Relaxed surfaces of CaBe2As2 (Pnma)

Miller indices refer to the conventional cell with roughly a = 9.0 Å, b = 3.8 Å, c = 10.0 Å. A slab's termination, or an adsorbate's site, needn't be the most stable one. Unless it was free, the lattice is the bulk crystal's, which may come from another functional.

A (201) slab (48 As, 48 Be and 24 Ca atoms), relaxed in r2SCAN+rVV10 with the first 48 atoms held:
120
Lattice="7.5657 0 0 0 21.6961 0 0 0 27.4454" pbc="T T F"
Be 0.946 16.087 11.456
Be 4.729 16.087 11.456
Ca 0.946 19.102 11.652
Ca 4.729 19.102 11.652
Be 0.946 3.691 11.751
Be 4.729 3.691 11.751
As 0.946 9.914 11.811
As 4.729 9.914 11.811
Be 2.837 0.087 12.042
Be 6.62 0.087 12.042
As 0.946 1.41 12.132
As 4.729 1.41 12.132
Ca 0.946 7.043 12.214
Ca 4.729 7.043 12.214
As 2.837 4.756 12.383
As 6.62 4.756 12.383
Be 0.946 11.986 12.935
Be 4.729 11.986 12.935
Be 2.837 9.71 13.033
Be 6.62 9.71 13.033
As 0.946 16.94 13.585
As 4.729 16.94 13.585
Ca 2.837 14.654 13.754
Ca 6.62 14.654 13.754
As 2.837 20.286 13.836
As 6.62 20.286 13.836
Be 0.946 21.609 13.927
Be 4.729 21.609 13.927
As 2.837 11.782 14.157
As 6.62 11.782 14.157
Be 2.837 18.005 14.218
Be 6.62 18.005 14.218
Ca 2.837 2.594 14.316
Ca 6.62 2.594 14.316
Be 2.837 5.609 14.513
Be 6.62 5.609 14.513
As 2.837 7.946 14.529
As 6.62 7.946 14.529
As 0.946 4.824 15.581
As 4.729 4.824 15.581
Be 0.946 7.16 15.597
Be 4.729 7.16 15.597
Ca 0.946 10.176 15.794
Ca 4.729 10.176 15.794
Be 0.946 16.461 15.892
Be 4.729 16.461 15.892
As 0.946 0.988 15.953
As 4.729 0.988 15.953
As 0.946 18.661 7.394
As 4.729 18.671 7.391
Ca 4.729 6.49 7.871
As 4.729 10.286 7.903
Be 0.946 12.619 7.944
Be 4.729 12.576 7.886
As 0.946 10.379 7.99
As 2.85 13.69 8.118
As 6.607 13.69 8.118
Ca 0.946 15.978 8.247
Ca 4.729 15.991 8.245
Be 2.816 9.264 8.269
Be 6.641 9.264 8.269
Be 2.838 18.577 8.605
Be 6.619 18.577 8.605
Be 0.946 20.191 8.871
Be 4.729 20.195 8.871
As 0.946 4.111 9.347
As 4.729 4.124 9.321
As 2.807 7.527 9.645
As 6.65 7.527 9.645
Ca 2.813 2.004 9.829
Ca 6.644 2.004 9.829
Be 0.946 8.873 9.785
Be 4.729 8.87 9.83
As 2.837 20.779 9.908
As 6.62 20.779 9.908
Be 2.787 5.152 10.053
Be 6.67 5.152 10.053
Ca 2.833 11.606 10.29
Ca 6.625 11.606 10.29
Be 2.843 14.544 10.341
Be 6.614 14.544 10.341
As 2.837 16.877 10.41
As 6.62 16.877 10.41
As 0.946 13.745 11.443
As 4.729 13.743 11.448
Be 2.836 12.827 16.234
Be 6.621 12.827 16.234
Ca 0.946 19.821 16.371
Ca 4.729 19.821 16.401
As 0.946 14.164 16.494
As 4.729 14.163 16.494
As 2.837 17.525 16.475
As 6.62 17.525 16.475
Be 2.869 0.979 17.221
Be 6.588 0.979 17.221
Be 0.946 3.09 17.186
Be 4.729 2.958 17.27
Ca 2.841 5.675 17.711
Ca 6.616 5.675 17.711
Be 0.946 12.404 17.831
Be 4.729 12.402 17.831
As 0.946 7.972 17.868
As 4.729 7.975 17.87
Be 2.837 9.052 18.105
Be 6.62 9.052 18.105
As 2.837 11.326 18.094
As 6.62 11.326 18.094
As 2.829 2.934 18.472
As 6.628 2.934 18.472
Ca 2.842 15.598 18.524
Ca 6.615 15.598 18.524
Be 2.823 18.388 18.667
Be 6.634 18.388 18.667
As 2.842 20.719 18.775
As 6.616 20.719 18.775
Be 0.946 19.639 19.36
Be 4.729 19.715 19.441
Ca 0.946 1.122 19.591
As 0.946 17.514 19.718
As 4.729 17.567 19.704

A (102) slab (24 As, 24 Be and 12 Ca atoms), relaxed in r2SCAN+rVV10:
60
Lattice="3.7829 0 0 0 20.746 0 0 0 29.021" pbc="T T F"
Ca 0.946 17.898 7.989
Ca 0.946 1.659 8.663
As 2.837 19.971 8.777
As 2.837 16.005 8.874
Be 0.946 4.905 9.065
As 2.837 3.77 9.235
Be 0.946 14.997 9.398
As 0.946 6.967 9.708
Be 0.946 9.134 9.759
Be 0.946 19.969 10.234
As 2.837 10.076 10.302
Be 2.837 18.05 10.274
Be 2.837 7.661 10.749
As 0.946 13.304 10.776
Be 2.837 2.455 11.182
Be 2.837 12.166 11.202
As 0.946 1.187 11.399
As 0.946 18.068 11.532
Ca 2.837 15.469 11.885
Ca 0.946 5.228 12.027
Ca 0.946 9.849 12.741
Ca 2.837 20.305 12.938
As 2.837 7.307 13.149
Be 0.946 13.172 13.088
As 2.837 3.413 13.351
Be 0.946 2.193 13.561
As 2.837 12.056 13.766
Be 0.946 17.569 13.81
As 0.946 15.257 14.148
Be 0.946 7.309 14.471
Be 2.837 5.398 14.55
As 2.837 18.195 14.873
Be 2.837 15.884 15.211
As 0.946 0.651 15.255
Be 2.837 10.514 15.46
As 0.946 9.294 15.67
As 0.946 5.4 15.872
Be 2.837 20.28 15.933
Ca 0.946 13.147 16.083
Ca 2.837 2.858 16.28
Ca 2.837 7.479 16.994
Ca 0.946 17.984 17.136
As 2.837 15.385 17.489
As 2.837 11.52 17.622
Be 0.946 0.541 17.819
Be 0.946 10.252 17.839
As 2.837 20.148 18.245
Be 0.946 5.046 18.272
As 0.946 2.631 18.719
Be 0.946 15.403 18.747
Be 2.837 13.484 18.787
Be 2.837 3.573 19.262
As 2.837 5.74 19.313
Be 2.837 18.455 19.623
As 0.946 8.937 19.786
Be 2.837 7.801 19.956
As 0.946 17.447 20.147
As 0.946 13.482 20.244
Ca 2.837 11.048 20.358
Ca 2.837 15.554 21.032

A (201) slab (24 As, 24 Be and 12 Ca atoms), relaxed in r2SCAN+rVV10 with the first 23 atoms held:
60
Lattice="3.7829 0 0 0 21.6961 0 0 0 27.3466" pbc="T T F"
Ca 0.946 6.332 11.553
Be 0.946 12.618 11.652
As 0.946 18.84 11.713
Be 2.837 9.013 11.943
As 0.946 10.336 12.033
Ca 0.946 15.969 12.115
As 2.837 13.682 12.285
Be 0.946 20.912 12.837
Be 2.837 18.637 12.934
As 0.946 4.171 13.486
Ca 2.837 1.884 13.656
As 2.837 7.516 13.738
Be 0.946 8.84 13.828
Be 2.837 5.235 14.119
As 2.837 20.708 14.058
Ca 2.837 11.52 14.218
Be 2.837 14.536 14.414
As 2.837 16.872 14.43
As 0.946 13.75 15.482
Be 0.946 16.087 15.499
Ca 0.946 19.102 15.695
Be 0.946 3.691 15.794
As 0.946 9.914 15.854
As 0.946 5.899 7.33
Be 0.946 21.508 7.841
As 0.946 19.275 7.895
As 2.837 0.936 8.036
Ca 0.946 3.191 8.148
Be 2.837 18.139 8.166
Be 2.837 5.803 8.586
Be 0.946 7.431 8.789
As 0.946 13.053 9.275
Be 2.837 14.202 9.452
As 2.837 16.442 9.577
Ca 2.837 11.017 9.681
Be 0.946 17.7 9.676
As 2.837 8.022 9.833
Ca 2.837 20.461 10.135
Be 2.837 1.745 10.247
As 2.837 4.113 10.346
As 0.946 0.978 11.367
Be 0.946 3.297 11.372
Be 2.837 0.022 16.092
Ca 0.946 6.937 16.25
As 0.946 1.376 16.313
As 2.837 4.712 16.442
Be 2.837 10.363 16.876
Be 0.946 12.135 17.109
Ca 2.837 14.758 17.565
Be 0.946 21.36 17.711
As 0.946 16.952 17.813
Be 2.837 18.043 18.048
As 2.837 20.308 18.027
Ca 2.837 2.543 18.355
As 2.837 11.921 18.453
Be 2.837 5.313 18.702
As 2.837 7.636 18.937
Ca 0.946 9.753 19.126
Be 0.946 6.535 19.493
As 0.946 4.421 19.704

A (101) slab (16 As, 16 Be and 8 Ca atoms), relaxed in r2SCAN+rVV10 with the first 15 atoms held:
40
Lattice="3.7829 0 0 0 13.4247 0 0 0 27.6146" pbc="T T F"
As 0.946 1.856 11.275
Be 0.946 4.173 11.705
Ca 2.837 6.963 11.661
Be 2.837 2.039 12.5
Ca 0.946 12.673 12.544
As 2.837 4.356 12.93
Be 0.946 9.343 13.137
As 2.837 10.55 13.411
As 0.946 7.29 14.204
As 2.837 0.822 14.467
Be 2.837 6.003 14.526
Ca 0.946 3.333 14.982
Be 2.837 12.019 15.173
Be 0.946 0.404 15.726
Ca 2.837 9.09 15.916
As 0.946 1.027 7.544
As 2.837 8.117 7.768
Be 2.837 0.068 8.1
Ca 0.946 10.437 8.382
Be 2.837 6.197 8.686
Be 0.946 7.636 8.999
Ca 2.837 2.895 9.154
As 0.946 5.315 9.579
Be 0.946 0.164 9.668
As 2.837 12.225 9.955
As 0.946 9.032 10.853
Be 2.837 10.23 11.139
Be 0.946 6.474 16.386
As 0.946 11.582 16.42
As 2.837 5.133 16.695
As 0.946 1.818 17.541
Be 2.837 3.046 17.946
As 0.946 8.098 18.081
Ca 2.837 13.05 18.208
Be 0.946 10.54 18.687
Be 2.837 8.946 18.912
Ca 0.946 5.436 19.102
Be 0.946 2.607 19.619
As 2.837 10.823 19.89
As 2.837 3.518 20.25

A (001) slab (16 As, 16 Be and 8 Ca atoms), relaxed in r2SCAN+rVV10:
40
Lattice="3.7829 0 0 0 9.1319 0 0 0 33.3653" pbc="T T F"
As 0.946 9.049 7.618
Ca 2.837 2.036 7.804
Be 2.837 8.234 8.508
Be 0.946 4.974 8.7
As 2.837 5.998 8.694
As 0.946 3.07 9.728
Be 0.946 0.678 9.788
Be 2.837 4.202 10.344
As 2.837 0.131 10.943
Ca 0.946 6.91 11.055
Ca 0.946 2.216 12.476
As 2.837 4.788 12.556
Be 2.837 8.753 13.175
Be 0.946 5.436 13.707
As 0.946 7.727 13.866
As 2.837 1.498 14.613
Be 2.837 3.785 14.693
Be 0.946 0.472 15.303
As 0.946 4.438 15.832
Ca 2.837 6.917 15.992
Ca 2.837 2.351 17.373
As 0.946 9.004 17.534
Be 0.946 5.038 18.062
Be 2.837 8.351 18.673
As 2.837 6.064 18.752
As 0.946 3.161 19.499
Be 0.946 0.87 19.659
Be 2.837 4.187 20.19
As 2.837 0.222 20.809
Ca 0.946 6.782 20.889
Ca 0.946 2.344 22.31
As 2.837 4.697 22.422
Be 2.837 8.768 23.021
Be 0.946 5.244 23.578
As 0.946 7.636 23.637
Be 0.946 0.408 24.666
As 2.837 1.432 24.672
Be 2.837 3.668 24.857
Ca 2.837 6.602 25.561
As 0.946 4.483 25.747
